Relaxed crystal structures

Sc2MoN4 (P4/nmm), relaxed in r2SCAN:
{"group": "P4/nmm", "origin": 2, "cell": {"a": 4.287, "c": 9.075}, "sites": [["Sc", "2a", 0.75, 0.25, 0], ["Sc", "2c", 0.25, 0.25, 0.2689], ["Mo", "2c", 0.25, 0.25, 0.7011], ["N", "2c", 0.25, 0.25, 0.5183], ["N", "2c", 0.25, 0.25, 1.0173], ["N", "4f", 0.75, 0.25, 0.2534]]}

Sc2MoN4 (P63/mmc), relaxed in r2SCAN:
{"group": "P6_3/mmc", "cell": {"a": 3.092, "c": 18.045}, "sites": [["Mo", "2b", 0, 0, 0.25], ["N", "4f", "1/3", "2/3", 0.1804], ["Sc", "4f", "2/3", "1/3", 0.0982], ["N", "4e", 0, 0, 0.0386]]}

Sc2MoN4 (R3m), relaxed in r2SCAN:
{"group": "R3m", "cell": {"a": 3.085, "c": 27.027}, "sites": [["N", "3a", 0, 0, 0], ["Mo", "3a", 0, 0, 0.3799], ["N", "3a", 0, 0, 0.0921], ["Sc", "3a", 0, 0, 0.8093], ["N", "3a", 0, 0, 0.5222], ["Sc", "3a", 0, 0, 0.2404], ["N", "3a", 0, 0, 0.9502]]}

Sc2MoN4 (P2/c), relaxed in r2SCAN:
{"group": "P2/c", "cell": {"a": 5.25, "b": 6.354, "c": 5.405, "beta": 109.48}, "sites": [["Mo", "2e", 0, 0.1687, 0.25], ["Sc", "2f", 0.5, 0.3776, 0.25], ["Sc", "2f", 0.5, 0.8774, 0.25], ["N", "4g", 0.2416, 0.1156, 0.0268], ["N", "4g", 0.2505, 0.3479, 0.4774]]}

Sc2MoN4 (P21212), relaxed in r2SCAN:
{"group": "P2_12_12", "cell": {"a": 5.49, "b": 9.119, "c": 3.168}, "sites": [["Sc", "4c", 0.0861, 0.3157, -0.001], ["Mo", "2a", 0, 0, 0.3694], ["N", "4c", 0.1245, 0.8028, 0.5004], ["N", "4c", 0.2475, 0.0503, 0.0068]]}

Sc2MoN4 (P3m1), relaxed in r2SCAN:
{"group": "P3m1", "cell": {"a": 3.07, "c": 81.434}, "sites": [["Mo", "1c", "2/3", "1/3", 0.0149], ["Mo", "1b", "1/3", "2/3", 0.0613], ["Mo", "1c", "2/3", "1/3", 0.1077], ["Mo", "1b", "1/3", "2/3", 0.1542], ["Mo", "1c", "2/3", "1/3", 0.2007], ["Mo", "1b", "1/3", "2/3", 0.2472], ["Mo", "1c", "2/3", "1/3", 0.2936], ["Mo", "1b", "1/3", "2/3", 0.3401], ["Mo", "1c", "2/3", "1/3", 0.3866], ["N", "1a", 0, 0, -0.0003], ["N", "1a", 0, 0, 0.0295], ["N", "1a", 0, 0, 0.0465], ["N", "1a", 0, 0, 0.076], ["N", "1a", 0, 0, 0.093], ["N", "1a", 0, 0, 0.1225], ["N", "1a", 0, 0, 0.1395], ["N", "1a", 0, 0, 0.1689], ["N", "1a", 0, 0, 0.1859], ["N", "1a", 0, 0, 0.2154], ["N", "1a", 0, 0, 0.2324], ["N", "1a", 0, 0, 0.2619], ["N", "1a", 0, 0, 0.2789], ["N", "1a", 0, 0, 0.3083], ["N", "1a", 0, 0, 0.3253], ["N", "1a", 0, 0, 0.3548], ["N", "1a", 0, 0, 0.3718], ["N", "1a", 0, 0, 0.4017], ["N", "1c", "2/3", "1/3", 0.434], ["N", "1b", "1/3", "2/3", 0.4666], ["N", "1a", 0, 0, 0.4991], ["N", "1c", "2/3", "1/3", 0.5315], ["N", "1b", "1/3", "2/3", 0.5639], ["N", "1a", 0, 0, 0.5963], ["N", "1c", "2/3", "1/3", 0.6286], ["N", "1b", "1/3", "2/3", 0.661], ["N", "1a", 0, 0, 0.6934], ["N", "1c", "2/3", "1/3", 0.7257], ["N", "1b", "1/3", "2/3", 0.7581], ["N", "1a", 0, 0, 0.7905], ["N", "1c", "2/3", "1/3", 0.8228], ["N", "1b", "1/3", "2/3", 0.8552], ["N", "1a", 0, 0, 0.8876], ["N", "1c", "2/3", "1/3", 0.9199], ["N", "1b", "1/3", "2/3", 0.9523], ["N", "1a", 0, 0, 0.9835], ["Sc", "1b", "1/3", "2/3", 0.419], ["Sc", "1a", 0, 0, 0.4513], ["Sc", "1c", "2/3", "1/3", 0.4835], ["Sc", "1b", "1/3", "2/3", 0.5157], ["Sc", "1a", 0, 0, 0.548], ["Sc", "1c", "2/3", "1/3", 0.5803], ["Sc", "1b", "1/3", "2/3", 0.6126], ["Sc", "1a", 0, 0, 0.645], ["Sc", "1c", "2/3", "1/3", 0.6773], ["Sc", "1b", "1/3", "2/3", 0.7096], ["Sc", "1a", 0, 0, 0.742], ["Sc", "1c", "2/3", "1/3", 0.7743], ["Sc", "1b", "1/3", "2/3", 0.8067], ["Sc", "1a", 0, 0, 0.839], ["Sc", "1c", "2/3", "1/3", 0.8713], ["Sc", "1b", "1/3", "2/3", 0.9037], ["Sc", "1a", 0, 0, 0.936], ["Sc", "1c", "2/3", "1/3", 0.9684]]}

Sc2MoN4 (Cmcm), relaxed in r2SCAN:
{"group": "Cmcm", "cell": {"a": 3.311, "b": 5.92, "c": 16.825}, "sites": [["Sc", "8f", 0, 0.3419, 0.0772], ["Mo", "4c", 0, 0.74, 0.25], ["N", "4a", 0, 0, 0], ["N", "4c", 0, 0.3958, 0.25], ["N", "8f", 0, 0.3276, 0.6384]]}

Sc2MoN4 (Pmma), relaxed in r2SCAN:
{"group": "Pmma", "cell": {"a": 6.069, "b": 3.203, "c": 9.085}, "sites": [["Sc", "2d", 0, 0.5, 0.5], ["Sc", "2e", 0.25, 0, 0.7624], ["Mo", "2f", 0.25, 0.5, 0.1334], ["N", "2e", 0.25, 0, 0.0203], ["N", "2e", 0.25, 0, 0.5332], ["N", "4j", 0.0046, 0.5, 0.2478]]}

ScMoN3 (C2/m), relaxed in r2SCAN:
{"group": "C2/m", "cell": {"a": 13.421, "b": 3.278, "c": 5.927, "beta": 99.91}, "sites": [["Mo", "4i", 0.0842, 0, 0.7867], ["Sc", "4i", 0.3375, 0, 0.6859], ["N", "4i", 0.1543, 0, 0.0702], ["N", "4i", 0.1724, 0, 0.5788], ["N", "4i", 0.4896, 0, 0.255]]}

Sc2MoN4 (Imma), relaxed in r2SCAN:
{"group": "Imma", "cell": {"a": 6.143, "b": 12.611, "c": 8.916}, "sites": [["Sc", "4a", 0, 0, 0], ["Sc", "4e", 0, 0.25, 0.9763], ["Sc", "8g", 0.25, 0.1289, 0.25], ["Mo", "8h", 0, 0.1185, 0.62], ["N", "4e", 0, 0.25, 0.2172], ["N", "4e", 0, 0.25, 0.7261], ["N", "8h", 0, 0.9981, 0.252], ["N", "16j", 0.2529, 0.1221, 0.9987]]}
